Relaxed point defects in CdSnSbP (Cc)

Each is one defect in a periodic cell, named by the atoms that it adds and removes. Nearby atoms may have rearranged, and its site needn't be the most stable one. Unless it was free, the lattice is the bulk crystal's, which may come from another functional.

Ag in place of one Cd atom (AgCd11P12Sb12Sn12, charge +3), relaxed in r2SCAN+rVV10:
48
Lattice="-4.2936 -8.8109 6.0653 4.2936 -8.8109 -6.0653 8.9069 -4.4055 6.0772" pbc="T T T"
Sb 4.576 -10.046 -4.646
Sn 6.913 -9.89 -3.081
Sn 2.36 -5.505 -3.06
P 2.339 -12.202 -1.629
Sb 6.86 -12.2 -1.53
P 6.739 -7.907 -1.507
Sb 2.394 -7.836 -1.521
Cd 4.412 -11.838 -0.178
Ag 0.304 -16.64 -0.039
Sn 4.734 -7.8 0.02
Cd 0.017 -7.576 -0.01
Sn 0.38 -3.623 -0.05
Sn 9.008 -11.909 0.267
Sb 4.607 -14.241 1.291
P 4.549 -9.877 1.449
P 8.997 -14.141 1.506
Sb 0.176 -10.006 1.464
P 0.282 -5.577 1.577
Sb 4.693 -5.478 1.607
Sb 8.74 -9.665 1.884
Cd 11.059 -14.546 2.942
Sn 6.891 -14.017 2.913
Sn 2.536 -9.887 2.979
Sn -1.798 -5.497 3.043
Cd 6.781 -18.897 3.082
Cd 2.343 -5.814 3.078
Sn 7.09 -5.259 3.099
Cd 6.327 -10.103 3.198
Cd 2.744 -14.629 3.257
Sb 6.695 -16.363 4.377
P -1.862 -12.258 4.514
Sb 2.424 -12.198 4.541
P 2.557 -7.875 4.543
P 6.826 -12.113 4.608
Sb -1.762 -7.896 4.597
Sb 6.915 -7.612 4.579
P 7.043 -20.133 5.383
Sn 9.089 -16.595 5.767
Cd 4.474 -16.408 6.1
Sn 4.781 -12.25 6.083
Cd 0.117 -11.988 6.106
Sn 0.585 -7.932 6.112
Cd 4.564 -7.441 6.093
P 8.251 -18.877 6.756
P 4.729 -14.292 7.562
P 0.423 -9.961 7.636
Sb 4.773 -9.883 7.591
Cd 6.739 -14.632 9.086

Ag in place of one Cd atom (AgCd11P12Sb12Sn12, charge +2, atomic moments summing to 0.5 μB), relaxed in r2SCAN+rVV10:
48
Lattice="-4.2936 -8.8109 6.0653 4.2936 -8.8109 -6.0653 8.9069 -4.4055 6.0772" pbc="T T T"
Sb 4.577 -10.047 -4.609
Sn 6.907 -9.905 -3.061
Sn 2.344 -5.504 -3.098
P 2.328 -12.213 -1.613
Sb 6.873 -12.209 -1.507
P 6.724 -7.903 -1.506
Sb 2.386 -7.81 -1.519
Cd 4.408 -11.852 -0.164
Ag 0.336 -16.702 -0.082
Sn 4.724 -7.776 0.037
Cd 0.012 -7.602 -0.012
Sn 0.379 -3.608 -0.04
Sn 9.063 -11.944 0.244
Sb 4.62 -14.253 1.304
Sb 0.173 -10.037 1.448
P 4.532 -9.871 1.449
P 9.018 -14.149 1.518
P 0.28 -5.587 1.551
Sb 4.732 -5.474 1.669
Sb 8.732 -9.688 1.83
Sn 6.912 -13.993 2.926
Cd 11.076 -14.549 2.975
Sn 2.521 -9.883 2.987
Sn -1.793 -5.482 3.02
Cd 6.732 -18.826 3.086
Cd 2.334 -5.807 3.07
Cd 6.334 -10.054 3.187
Sn 7.13 -5.16 3.214
Cd 2.735 -14.624 3.255
Sb 6.706 -16.319 4.392
P -1.868 -12.266 4.509
Sb -1.763 -7.897 4.496
P 2.544 -7.869 4.55
Sb 2.425 -12.198 4.557
P 6.815 -12.075 4.6
Sb 6.924 -7.594 4.576
P 7.057 -20.148 5.298
Sn 9.074 -16.663 5.792
Cd 4.47 -16.384 6.092
Sn 4.787 -12.24 6.103
Cd 0.104 -12.026 6.121
Sn 0.538 -7.936 6.083
Cd 4.569 -7.45 6.093
P 8.312 -18.968 6.768
P 4.699 -14.282 7.586
P 0.393 -9.959 7.615
Sb 4.753 -9.869 7.6
Cd 6.745 -14.663 9.048

Ag in place of one Cd atom (AgCd23P24Sb24Sn24, charge -1), relaxed in r2SCAN+rVV10:
96
Lattice="-13.307 0 -6.0812 0.2131 -8.8109 12.1386 0.2131 8.8109 12.1386" pbc="T T T"
Sn -10.788 -0.989 -3.074
P -10.857 1.042 -1.535
Cd -13.191 -3.111 -0.006
Sn -12.895 0.98 -0.024
Sn -4.06 0.977 -0.031
Cd -8.804 1.31 -0.02
P -13 -1.053 1.506
Sb -8.588 -1.066 1.496
P -4.184 -1.047 1.514
Sb -12.989 3.335 1.492
P -8.603 3.354 1.508
Cd -10.937 -1.325 3.02
Cd -2.071 -1.312 2.978
Sn -6.225 -0.986 3.018
Cd -6.525 3.096 3.007
Sn -10.638 3.427 3.027
Sn -10.632 -5.437 3.054
P -10.756 -3.369 4.542
Sb -6.342 -3.335 4.544
P -1.935 -3.343 4.539
Sb -10.736 1.061 4.53
P -6.343 1.052 4.541
Sb -1.937 1.066 4.521
P -10.758 5.462 4.543
Cd -4.273 1.307 6.048
Sn -12.777 -3.462 6.083
Sn -3.975 -3.423 6.054
Cd -8.7 -3.107 6.06
Sn -8.38 0.979 6.059
Cd -13.086 1.308 6.051
Sn -12.784 5.416 6.086
Sn -3.986 5.391 6.065
Cd -8.698 5.727 6.056
Sb -12.876 7.853 7.457
P -12.888 -5.514 7.557
Sb -8.489 -5.487 7.565
P -4.095 -5.452 7.585
Sb -12.883 -1.071 7.552
P -8.497 -1.056 7.583
Sb -4.077 -1.068 7.569
Sb -8.485 3.341 7.565
P -4.095 3.35 7.582
P -12.895 3.35 7.574
P -8.503 7.762 7.59
Cd -10.849 -5.718 9.081
Cd -2.042 -5.747 9.107
Sn -6.139 -5.393 9.093
Cd -6.427 -1.312 9.09
Sn -10.54 -0.985 9.097
Sn -1.727 -0.999 9.108
Cd -10.835 3.099 9.092
Cd -2.031 3.103 9.098
Sn -6.131 3.42 9.098
Cd -6.442 7.51 9.097
P -1.794 -7.761 10.641
Sb -6.233 -7.741 10.62
P -6.236 -3.355 10.618
Sb -1.822 -3.357 10.618
Sb -10.634 -3.343 10.609
P -10.641 1.053 10.616
Sb -6.231 1.064 10.615
P -1.839 1.05 10.616
Sb -10.636 5.478 10.601
P -6.233 5.459 10.615
Sb -1.819 5.477 10.609
Ag 0.122 -7.412 12.129
Sn -8.276 -3.412 12.135
Cd -12.981 -3.083 12.132
Cd -4.171 -3.109 12.134
Sn -12.677 0.988 12.139
Sn -3.872 0.982 12.14
Cd -8.583 1.31 12.134
Sn -8.276 5.385 12.126
Cd -4.167 5.721 12.125
Sb -3.957 -5.488 13.638
Sb -3.976 3.342 13.645
Sb -8.389 -1.061 13.657
P -3.984 -1.058 13.656
P -12.787 -1.046 13.662
Sb -12.776 3.337 13.658
P -8.39 3.355 13.654
Sn -1.591 -5.378 15.157
Cd -1.917 -1.308 15.17
Cd -10.73 -1.249 15.213
Sn -6.024 -0.982 15.169
Cd -6.329 3.094 15.165
Sn -1.619 3.418 15.174
P -1.734 -3.351 16.698
Sb -6.132 -3.343 16.677
P -6.135 1.05 16.69
Sb -1.727 1.067 16.692
Sb -10.634 1.082 16.785
Sn -8.199 0.97 18.177
Cd -4.08 1.309 18.207
Sb -3.878 -1.069 19.716
Sn -1.526 -0.962 21.251

Ag in place of one Cd atom (AgCd23P24Sb24Sn24, atomic moments summing to 0.5 μB), relaxed in r2SCAN+rVV10:
96
Lattice="-13.307 0 -6.0812 0.2131 -8.8109 12.1386 0.2131 8.8109 12.1386" pbc="T T T"
Sn -10.76 -0.981 -3.073
P -10.853 1.051 -1.536
Cd -13.189 -3.104 -0.014
Sn -12.887 0.979 -0.019
Sn -4.073 0.986 -0.031
Cd -8.799 1.311 -0.021
P -13 -1.053 1.505
Sb -8.589 -1.065 1.495
P -4.191 -1.046 1.502
Sb -12.992 3.34 1.49
P -8.605 3.353 1.513
Cd -10.937 -1.314 3.014
Cd -2.095 -1.287 2.975
Sn -6.23 -0.991 3.019
Cd -6.527 3.096 3.008
Sn -10.643 3.42 3.025
Sn -10.663 -5.416 3.068
P -10.757 -3.35 4.546
Sb -6.336 -3.34 4.543
P -1.923 -3.332 4.518
Sb -10.74 1.062 4.532
P -6.343 1.051 4.534
Sb -1.931 1.069 4.526
P -10.758 5.456 4.548
Sn -3.965 -3.413 6.047
Cd -13.089 1.314 6.045
Cd -4.286 1.304 6.048
Sn -12.783 -3.434 6.076
Cd -8.697 -3.101 6.055
Sn -8.379 0.985 6.053
Sn -12.792 5.405 6.082
Sn -3.979 5.389 6.054
Cd -8.693 5.721 6.054
Sb -12.851 7.862 7.447
P -12.866 -5.506 7.521
Sb -8.491 -5.468 7.577
P -4.093 -5.442 7.582
Sb -12.89 -1.056 7.556
P -8.493 -1.052 7.572
Sb -4.077 -1.064 7.57
Sb -8.487 3.342 7.563
P -4.095 3.35 7.572
P -12.897 3.35 7.574
P -8.486 7.758 7.586
Cd -10.855 -5.714 9.082
Cd -2.045 -5.746 9.109
Sn -6.133 -5.381 9.098
Cd -6.433 -1.315 9.084
Sn -10.536 -0.98 9.083
Sn -1.726 -0.996 9.107
Cd -10.836 3.096 9.084
Cd -2.037 3.093 9.089
Sn -6.134 3.422 9.092
Cd -6.431 7.499 9.097
P -1.801 -7.763 10.643
Sb -6.237 -7.74 10.609
Sb -1.826 -3.354 10.614
Sb -10.637 -3.335 10.601
P -6.244 -3.342 10.63
P -10.644 1.054 10.608
Sb -6.229 1.06 10.604
P -1.841 1.052 10.614
Sb -10.639 5.477 10.591
P -6.243 5.451 10.621
Sb -1.824 5.467 10.599
Ag 0.141 -7.426 12.111
Sn -8.29 -3.416 12.144
Cd -4.172 -3.1 12.134
Sn -12.68 0.99 12.128
Sn -3.873 0.981 12.137
Cd -8.584 1.317 12.114
Sn -8.289 5.383 12.134
Cd -4.172 5.723 12.116
Sb -3.963 -5.48 13.635
P -12.799 -1.047 13.648
Sb -3.975 3.348 13.634
P -3.99 -1.052 13.657
Sb -8.386 -1.037 13.658
Sb -12.788 3.34 13.65
P -8.41 3.341 13.665
Sn -1.588 -5.394 15.134
Cd -6.33 3.105 15.15
Cd -10.749 -1.301 15.179
Cd -1.922 -1.308 15.166
Sn -6.022 -0.978 15.177
Sn -1.623 3.418 15.167
P -1.727 -3.361 16.678
Sb -6.13 -3.343 16.675
P -6.136 1.069 16.683
Sb -1.735 1.069 16.689
Sb -10.601 1.034 16.765
Cd 0.32 -3.089 18.204
Sn -8.177 0.978 18.201
Cd -4.083 1.316 18.208
Sb -3.876 -1.071 19.707
Sn -1.533 -0.966 21.252
